Relaxed surfaces of Y2BeSi3 (P6/mmm)

Miller indices refer to the conventional cell with roughly a = 8.0 Å, c = 3.9 Å. A slab's termination, or an adsorbate's site, needn't be the most stable one. Unless it was free, the lattice is the bulk crystal's, which may come from another functional.

A (20-21) slab (8 Be, 24 Si and 16 Y atoms), relaxed in r2SCAN:
48
Lattice="7.8241 0 0 3.912 10.6024 0 0 0 24.0994" pbc="T T F"
Si 7.824 9.443 7.601
Si 2.004 4.019 7.661
Si 5.821 4.019 7.661
Be 3.912 9.421 7.882
Y 1.964 0.974 8.208
Y 5.86 0.974 8.208
Y 3.912 6.203 8.2
Y 7.824 6.215 8.207
Si 5.817 8.493 8.325
Si 9.831 8.493 8.325
Si 7.824 3.203 8.552
Be 3.912 3.304 8.57
Si 3.912 1.894 10.254
Be 7.824 1.859 10.32
Si 5.821 7.133 10.32
Si 9.828 7.133 10.32
Y 7.824 9.409 10.716
Y 1.956 4.114 10.754
Y 5.868 4.114 10.754
Y 3.912 9.396 10.766
Si 1.891 1.103 11.134
Si 5.934 1.103 11.134
Si 7.824 6.317 11.226
Be 3.912 6.403 11.152
Be 7.824 4.947 12.948
Si 3.912 5.033 12.873
Si 5.803 10.247 12.966
Si 9.846 10.247 12.966
Y 7.824 1.954 13.333
Y 5.868 7.235 13.345
Y 9.78 7.235 13.345
Y 3.912 1.941 13.384
Si 1.909 4.216 13.78
Si 5.916 4.216 13.78
Be 3.912 9.49 13.78
Si 7.824 9.456 13.845
Be 7.824 8.046 15.53
Si 3.912 8.146 15.547
Si 1.905 2.856 15.774
Si 5.919 2.856 15.774
Y 3.912 5.135 15.892
Y 7.824 5.146 15.899
Y 5.876 10.376 15.892
Y 9.772 10.376 15.892
Be 7.824 1.929 16.217
Si 5.916 7.331 16.438
Si 9.733 7.331 16.438
Si 3.912 1.907 16.498

A (11-21) slab (8 Be, 24 Si and 16 Y atoms), relaxed in r2SCAN with the first 24 atoms held:
48
Lattice="8.8227 0 0 -1.5849 8.6792 0 0 0 25.2261" pbc="T T F"
Y 5.503 1.309 10.473
Be 8.18 2.756 10.473
Si 6.502 4.155 10.473
Y 0.299 5.649 10.473
Si 2.919 7.143 10.473
Be 1.241 8.542 10.473
Si 8.18 1.05 11.838
Si -0.436 8.236 11.838
Y 2.034 2.439 11.884
Si 4.711 3.828 11.93
Si 2.919 5.322 11.93
Y 5.653 6.779 11.884
Si 6.389 0.723 13.296
Be 4.711 2.122 13.296
Y 7.387 3.569 13.296
Be 1.241 5.015 13.296
Si -0.436 6.415 13.296
Y 2.184 7.908 13.296
Y 0.299 0.359 14.707
Si 3.033 1.816 14.661
Si 1.241 3.31 14.661
Y 3.918 4.699 14.707
Si 6.595 6.087 14.753
Si 4.804 7.581 14.753
Si 4.631 2.002 7.59
Si 1.138 4.915 7.59
Y 7.209 3.37 7.736
Y 2.02 7.698 7.736
Be 6.271 0.633 7.85
Be -0.503 6.282 7.85
Si 6.454 5.906 8.858
Si 4.651 7.41 8.858
Si 2.802 1.523 8.985
Si 0.994 3.03 8.985
Y 0.115 0.138 9.089
Y 3.737 4.481 9.054
Y 5.668 1.533 16.104
Be 6.559 4.369 16.137
Y 0.49 5.851 16.104
Be 3.119 7.237 16.137
Si 3.074 0.063 16.287
Si -0.49 3.035 16.287
Y 2.213 2.654 17.402
Y 5.782 6.934 17.414
Si 4.86 4.011 17.496
Si 3.072 5.502 17.496
Si 8.239 1.106 17.601
Si -0.392 8.303 17.601
